Relaxed surfaces of PdPtGe2 (P21/m)

Miller indices refer to the conventional cell with roughly a = 5.8 Å, b = 3.6 Å, c = 6.2 Å, beta = 89.8°. A slab's termination, or an adsorbate's site, needn't be the most stable one. Unless it was free, the lattice is the bulk crystal's, which may come from another functional.

A (011) slab (12 Ge, 6 Pd and 6 Pt atoms), relaxed in r2SCAN:
24
Lattice="5.7677 0 0 0.0168 7.1857 0 0 0 22.6805" pbc="T T F"
Ge 1.054 0.795 7.2
Ge 1.85 4.382 7.231
Pt 2.829 2.251 8.22
Pd 5.78 5.809 8.202
Pt 2.803 6.53 8.342
Pd 0.041 2.939 8.426
Ge 4.673 0.785 9.052
Ge 3.929 4.4 9.107
Ge 1.17 6.254 10.332
Ge 1.761 2.667 10.38
Pt 2.88 0.594 11.265
Pd 0.022 4.176 11.266
Pd 5.763 1.147 11.415
Pt 2.905 4.729 11.415
Ge 4.023 2.656 12.3
Ge 4.631 6.255 12.349
Ge 1.856 0.923 13.574
Ge 1.112 4.538 13.629
Pd 5.744 2.385 14.255
Pt 2.998 5.979 14.339
Pt 2.956 3.072 14.46
Pd 0.021 6.7 14.479
Ge 3.935 0.942 15.449
Ge 4.731 4.529 15.48

A (011) slab with H added as an adsorbate (24 Ge, 1 H, 12 Pd and 12 Pt atoms), relaxed in r2SCAN with the first 24 atoms held:
49
Lattice="-5.7509 7.1857 0 -5.7846 -7.1857 0 0 0 22.6805" pbc="T T F"
Ge -3.935 -2.804 5.981
Ge -10.482 0.795 5.95
Ge -4.714 0.795 5.95
Ge -3.918 4.382 5.981
Pd -5.772 -1.376 6.952
Pt -8.707 2.251 6.97
Pt -2.939 2.251 6.97
Pd -5.755 5.809 6.952
Pt -8.749 -0.656 7.092
Pt -2.981 -0.656 7.092
Pd -5.744 -4.247 7.176
Pd -5.727 2.939 7.176
Ge -6.863 0.785 7.802
Ge -1.095 0.785 7.802
Ge -7.623 -2.786 7.857
Ge -7.607 4.4 7.857
Ge -4.023 -4.518 9.13
Ge -10.382 -0.932 9.082
Ge -4.615 -0.932 9.082
Ge -4.006 2.667 9.13
Pd -5.763 -3.01 10.016
Pt -8.656 0.594 10.015
Pt -2.888 0.594 10.015
Pd -5.746 4.176 10.016
Pd -5.792 1.151 10.146
Pd -5.775 -6.036 10.166
Pt -2.886 -2.454 10.176
Pt -8.647 -2.448 10.172
Ge -7.528 -4.52 11.03
Ge -6.921 -0.924 11.105
Ge -1.139 -0.938 11.082
Ge -7.52 2.659 11.061
Ge -9.695 0.931 12.334
Ge -3.944 0.921 12.316
Ge -4.697 -2.65 12.384
Ge -4.68 4.538 12.364
Pd -5.827 -4.791 13.04
Pd -5.807 2.382 13.016
Pt -8.577 -1.201 13.074
Pt -2.798 -1.209 13.064
Pd -5.782 -0.487 13.241
Pt -8.599 3.069 13.218
Pt -2.826 3.083 13.184
Pd -5.747 6.676 13.236
Ge -1.832 0.931 14.118
Ge -6.851 -2.651 14.238
Ge -7.619 0.935 14.224
Ge -6.829 4.531 14.23
H -2.189 0.944 15.616

A (011) slab with H added as an adsorbate (24 Ge, 1 H, 12 Pd and 12 Pt atoms), relaxed in r2SCAN with the first 24 atoms held:
49
Lattice="-5.7509 7.1857 0 -5.7846 -7.1857 0 0 0 22.6805" pbc="T T F"
Ge -3.935 -2.804 5.981
Ge -10.482 0.795 5.95
Ge -4.714 0.795 5.95
Ge -3.918 4.382 5.981
Pd -5.772 -1.376 6.952
Pt -8.707 2.251 6.97
Pt -2.939 2.251 6.97
Pd -5.755 5.809 6.952
Pt -8.749 -0.656 7.092
Pt -2.981 -0.656 7.092
Pd -5.744 -4.247 7.176
Pd -5.727 2.939 7.176
Ge -6.863 0.785 7.802
Ge -1.095 0.785 7.802
Ge -7.623 -2.786 7.857
Ge -7.607 4.4 7.857
Ge -4.023 -4.518 9.13
Ge -10.382 -0.932 9.082
Ge -4.615 -0.932 9.082
Ge -4.006 2.667 9.13
Pd -5.763 -3.01 10.016
Pt -8.656 0.594 10.015
Pt -2.888 0.594 10.015
Pd -5.746 4.176 10.016
Pd -5.805 -6.036 10.134
Pt -8.641 -2.452 10.17
Pt -2.883 -2.452 10.177
Pd -5.778 1.156 10.165
Ge -7.527 -4.526 11.057
Ge -6.919 -0.915 11.096
Ge -1.138 -0.93 11.09
Ge -7.524 2.66 11.102
Ge -9.638 0.93 12.335
Ge -3.892 0.936 12.325
Ge -4.623 -2.661 12.359
Ge -4.62 4.551 12.36
Pd -5.796 -4.806 12.96
Pd -5.774 2.397 12.996
Pt -8.523 -1.201 13.095
Pt -2.749 -1.195 13.071
Pd -5.717 -0.499 13.205
Pt -2.798 3.079 13.222
Pd -5.719 6.702 13.214
Pt -8.569 3.075 13.402
Ge -6.791 -2.665 14.225
Ge -7.522 0.906 14.22
Ge -1.812 0.937 14.187
Ge -6.736 4.532 14.266
H -3.532 -3.881 14.82

A (011) slab (24 Ge, 12 Pd and 12 Pt atoms), relaxed in r2SCAN with the first 24 atoms held:
48
Lattice="-5.7509 7.1857 0 -5.7846 -7.1857 0 0 0 22.6805" pbc="T T F"
Ge -3.935 -2.804 5.981
Ge -10.482 0.795 5.95
Ge -4.714 0.795 5.95
Ge -3.918 4.382 5.981
Pd -5.772 -1.376 6.952
Pt -8.707 2.251 6.97
Pt -2.939 2.251 6.97
Pd -5.755 5.809 6.952
Pt -8.749 -0.656 7.092
Pt -2.981 -0.656 7.092
Pd -5.744 -4.247 7.176
Pd -5.727 2.939 7.176
Ge -6.863 0.785 7.802
Ge -1.095 0.785 7.802
Ge -7.623 -2.786 7.857
Ge -7.607 4.4 7.857
Ge -4.023 -4.518 9.13
Ge -10.382 -0.932 9.082
Ge -4.615 -0.932 9.082
Ge -4.006 2.667 9.13
Pd -5.763 -3.01 10.016
Pt -8.656 0.594 10.015
Pt -2.888 0.594 10.015
Pd -5.746 4.176 10.016
Pd -5.792 -6.041 10.171
Pt -8.648 -2.454 10.168
Pt -2.881 -2.455 10.172
Pd -5.774 1.144 10.168
Ge -7.533 -4.528 11.052
Ge -6.923 -0.93 11.107
Ge -1.154 -0.929 11.106
Ge -7.513 2.656 11.056
Ge -9.676 0.925 12.326
Ge -3.904 0.926 12.329
Ge -4.665 -2.643 12.375
Ge -4.652 4.542 12.382
Pd -5.809 -4.796 12.993
Pd -5.789 2.387 13.006
Pt -8.55 -1.204 13.098
Pt -2.783 -1.203 13.095
Pd -5.759 -0.483 13.232
Pt -8.579 3.072 13.217
Pt -2.813 3.072 13.215
Pd -5.744 6.702 13.234
Ge -6.816 -2.658 14.229
Ge -7.596 0.941 14.208
Ge -1.824 0.945 14.211
Ge -6.802 4.526 14.233

A (011) slab with CO added as an adsorbate (1 C, 24 Ge, 1 O, 12 Pd and 12 Pt atoms), relaxed in r2SCAN with the first 24 atoms held:
50
Lattice="-5.7509 7.1857 0 -5.7846 -7.1857 0 0 0 22.6805" pbc="T T F"
Ge -3.935 -2.804 5.981
Ge -10.482 0.795 5.95
Ge -4.714 0.795 5.95
Ge -3.918 4.382 5.981
Pd -5.772 -1.376 6.952
Pt -8.707 2.251 6.97
Pt -2.939 2.251 6.97
Pd -5.755 5.809 6.952
Pt -8.749 -0.656 7.092
Pt -2.981 -0.656 7.092
Pd -5.744 -4.247 7.176
Pd -5.727 2.939 7.176
Ge -6.863 0.785 7.802
Ge -1.095 0.785 7.802
Ge -7.623 -2.786 7.857
Ge -7.607 4.4 7.857
Ge -4.023 -4.518 9.13
Ge -10.382 -0.932 9.082
Ge -4.615 -0.932 9.082
Ge -4.006 2.667 9.13
Pd -5.763 -3.01 10.016
Pt -8.656 0.594 10.015
Pt -2.888 0.594 10.015
Pd -5.746 4.176 10.016
Pd -5.793 -6.038 10.136
Pt -8.644 -2.462 10.178
Pt -2.877 -2.454 10.166
Pd -5.784 1.165 10.185
Ge -7.526 -4.535 11.051
Ge -6.913 -0.914 11.085
Ge -1.128 -0.93 11.072
Ge -7.532 2.669 11.175
Ge -4.581 -2.67 12.31
Ge -9.599 0.911 12.336
Ge -3.865 0.934 12.334
Ge -4.597 4.526 12.336
Pd -5.773 -4.816 12.917
Pt -8.498 -1.223 13.084
Pt -2.709 -1.207 13.057
Pd -5.768 2.373 13.057
Pd -5.656 -0.532 13.178
Pt -2.781 3.064 13.228
Pd -5.693 6.711 13.19
Pt -8.554 3.033 13.497
Ge -6.756 -2.684 14.195
Ge -1.774 0.935 14.207
Ge -6.61 4.566 14.237
Ge -7.429 0.767 14.303
C -3.527 -4.021 15.274
O -3.926 -3.977 16.341

A (011) slab with CO added as an adsorbate (1 C, 24 Ge, 1 O, 12 Pd and 12 Pt atoms), relaxed in r2SCAN with the first 24 atoms held:
50
Lattice="-5.7509 7.1857 0 -5.7846 -7.1857 0 0 0 22.6805" pbc="T T F"
Ge -3.935 -2.804 5.981
Ge -10.482 0.795 5.95
Ge -4.714 0.795 5.95
Ge -3.918 4.382 5.981
Pd -5.772 -1.376 6.952
Pt -8.707 2.251 6.97
Pt -2.939 2.251 6.97
Pd -5.755 5.809 6.952
Pt -8.749 -0.656 7.092
Pt -2.981 -0.656 7.092
Pd -5.744 -4.247 7.176
Pd -5.727 2.939 7.176
Ge -6.863 0.785 7.802
Ge -1.095 0.785 7.802
Ge -7.623 -2.786 7.857
Ge -7.607 4.4 7.857
Ge -4.023 -4.518 9.13
Ge -10.382 -0.932 9.082
Ge -4.615 -0.932 9.082
Ge -4.006 2.667 9.13
Pd -5.763 -3.01 10.016
Pt -8.656 0.594 10.015
Pt -2.888 0.594 10.015
Pd -5.746 4.176 10.016
Pt -2.876 -2.46 10.149
Pd -5.797 -6.042 10.171
Pt -8.634 -2.444 10.182
Pd -5.776 1.139 10.154
Ge -7.541 -4.522 11.051
Ge -1.159 -0.932 11.101
Ge -7.527 2.652 11.05
Ge -6.913 -0.917 11.211
Ge -9.734 0.921 12.277
Ge -3.973 0.909 12.29
Ge -4.743 -2.634 12.383
Ge -4.698 4.54 12.371
Pd -5.855 -4.8 13.001
Pt -2.818 -1.221 13.024
Pd -5.853 2.4 12.972
Pt -8.605 -1.215 13.111
Pt -2.894 3.04 13.189
Pt -8.644 3.07 13.189
Pd -5.769 6.695 13.247
Pd -5.826 -0.443 13.496
Ge -1.872 0.924 14.19
Ge -6.852 4.503 14.195
Ge -6.94 -2.744 14.272
Ge -7.918 0.933 14.331
C -5.184 -0.164 15.342
O -4.86 -0.04 16.424
